Relaxed surfaces of Co2VAl (Fm-3m)

Miller indices refer to the conventional cell with roughly a = 5.7 Å. A slab's termination, or an adsorbate's site, needn't be the most stable one. Unless it was free, the lattice is the bulk crystal's, which may come from another functional.

A (110) slab (6 Al, 12 Co and 6 V atoms, net moment 7.9 μB), relaxed in r2SCAN:
24
Lattice="4.0444 0 0 0 5.7197 0 0 0 24.6711" pbc="T T F"
Al 0 2.86 7.174
V 0 0 7.325
Co 2.022 1.414 7.398
Co 2.022 4.306 7.398
V 2.022 2.86 9.242
Al 2.022 0 9.341
Co 0 1.435 9.295
Co 0 4.284 9.295
V 0 0 11.326
Co 2.022 1.433 11.33
Al 0 2.86 11.323
Co 2.022 4.287 11.33
Al 2.022 0 13.348
Co 0 1.427 13.341
V 2.022 2.86 13.345
Co 0 4.293 13.341
Al 0 2.86 15.33
V 0 0 15.429
Co 2.022 1.424 15.377
Co 2.022 4.295 15.377
Co 0 1.446 17.273
V 2.022 2.86 17.346
Co 0 4.274 17.273
Al 2.022 0 17.497

A (331) slab (16 Al, 32 Co and 16 V atoms, net moment 17.7 μB), relaxed in r2SCAN:
64
Lattice="4.0444 0 0 0 17.6293 0 0 0 25.0575" pbc="T T F"
V 0 17.613 7.419
Co 0 7.238 7.848
Al 0 14.779 7.841
Co 2.022 16.248 7.752
Al 2.022 5.9 7.906
Co 0 4.553 8.358
Co 2.022 13.465 8.406
V 2.022 3.227 8.647
V 0 12.094 8.64
Co 0 1.902 8.932
Co 2.022 10.74 9.026
Al 2.022 0.519 9.22
Al 0 9.304 9.163
Co 0 16.71 9.544
Co 2.022 7.913 9.558
V 0 6.509 9.853
V 2.022 15.29 9.87
Co 2.022 5.058 10.242
Co 0 13.927 10.235
Al 0 3.721 10.606
Al 2.022 12.53 10.605
Co 2.022 2.329 10.882
Co 0 11.118 10.897
V 0 0.925 11.219
V 2.022 9.719 11.168
Co 0 8.377 11.536
Co 2.022 17.177 11.532
Al 2.022 6.968 11.84
Al 0 15.781 11.873
Co 0 5.575 12.215
Co 2.022 14.395 12.199
V 2.022 4.19 12.538
V 0 12.976 12.519
Co 2.022 11.59 12.843
Co 0 2.77 12.859
Al 2.022 1.385 13.184
Al 0 10.197 13.217
Co 2.022 8.788 13.522
Co 0 17.618 13.526
V 2.022 16.24 13.838
V 0 7.446 13.889
Co 2.022 6.047 14.16
Co 0 14.837 14.175
Al 0 4.636 14.453
Al 2.022 13.445 14.452
Co 2.022 3.238 14.822
Co 0 12.108 14.816
V 0 1.875 15.187
V 2.022 10.656 15.205
Co 2.022 0.455 15.513
Co 0 9.252 15.499
Al 0 16.646 15.838
Al 2.022 7.862 15.894
Co 0 6.425 16.031
Co 2.022 15.264 16.126
V 2.022 5.071 16.417
V 0 13.938 16.411
Co 0 3.701 16.652
Co 2.022 12.612 16.699
Al 2.022 2.387 17.216
Co 2.022 9.928 17.21
Al 0 11.265 17.152
Co 0 0.917 17.305
V 2.022 17.182 17.638

A (111) slab (8 Al, 16 Co and 8 V atoms, net moment 10.2 μB), relaxed in r2SCAN with the first 10 atoms held:
32
Lattice="4.0444 0 0 0 7.0052 0 0 0 27.7691" pbc="T T F"
Co 2.022 1.168 12.233
Co 0 4.67 12.233
Al 0 0 13.059
Al 2.022 3.503 13.059
Co 0 2.335 13.885
Co 2.022 5.838 13.885
V 2.022 1.168 14.71
V 0 4.67 14.71
Co 0 0 15.536
Co 2.022 3.503 15.536
Co 0 4.565 7.388
V 0 0.022 8.2
V 2.022 3.475 8.229
Co 2.022 5.824 8.877
Co 0 2.335 9.023
Al 2.022 1.146 9.679
Al 0 4.69 9.783
Co 0 0.018 10.579
Co 2.022 3.484 10.612
V 0 2.332 11.407
V 2.022 5.846 11.392
Al 2.022 5.838 16.336
Al 0 2.334 16.375
Co 2.022 1.156 17.163
Co 0 4.682 17.151
V 2.022 3.494 18.023
V 0 0.019 18.104
Co 2.022 5.838 18.709
Co 0 2.339 18.822
Al 2.022 1.103 19.615
Al 0 4.758 19.613
Co 2.022 3.51 20.265

A (211) slab (9 Al, 18 Co and 9 V atoms, net moment 10.9 μB), relaxed in r2SCAN:
36
Lattice="4.0444 0 0 0 9.9068 0 0 0 23.9003" pbc="T T F"
Al 2.022 8.338 7.289
Co 2.022 0.831 7.432
V 2.022 3.329 7.402
Co 2.022 5.921 7.485
V 0 0.028 8.346
Co 0 2.511 8.407
Al 0 4.959 8.392
Co 0 7.476 8.496
Al 2.022 1.654 9.641
Co 2.022 4.126 9.624
V 2.022 6.619 9.601
Co 2.022 9.081 9.649
Co 0 0.814 10.78
V 0 3.294 10.768
Co 0 5.761 10.773
Al 0 8.254 10.788
Co 2.022 2.478 11.941
V 2.022 0 11.95
Al 2.022 4.953 11.95
Co 2.022 7.429 11.959
Al 0 1.653 13.112
Co 0 4.146 13.127
V 0 6.613 13.133
Co 0 9.093 13.12
Co 2.022 0.826 14.252
V 2.022 3.288 14.299
Co 2.022 5.781 14.276
Al 2.022 8.253 14.259
Co 0 2.431 15.404
Al 0 4.948 15.508
Co 0 7.396 15.493
V 0 9.878 15.554
Co 2.022 3.985 16.415
V 2.022 6.578 16.499
Co 2.022 9.076 16.469
Al 2.022 1.569 16.611
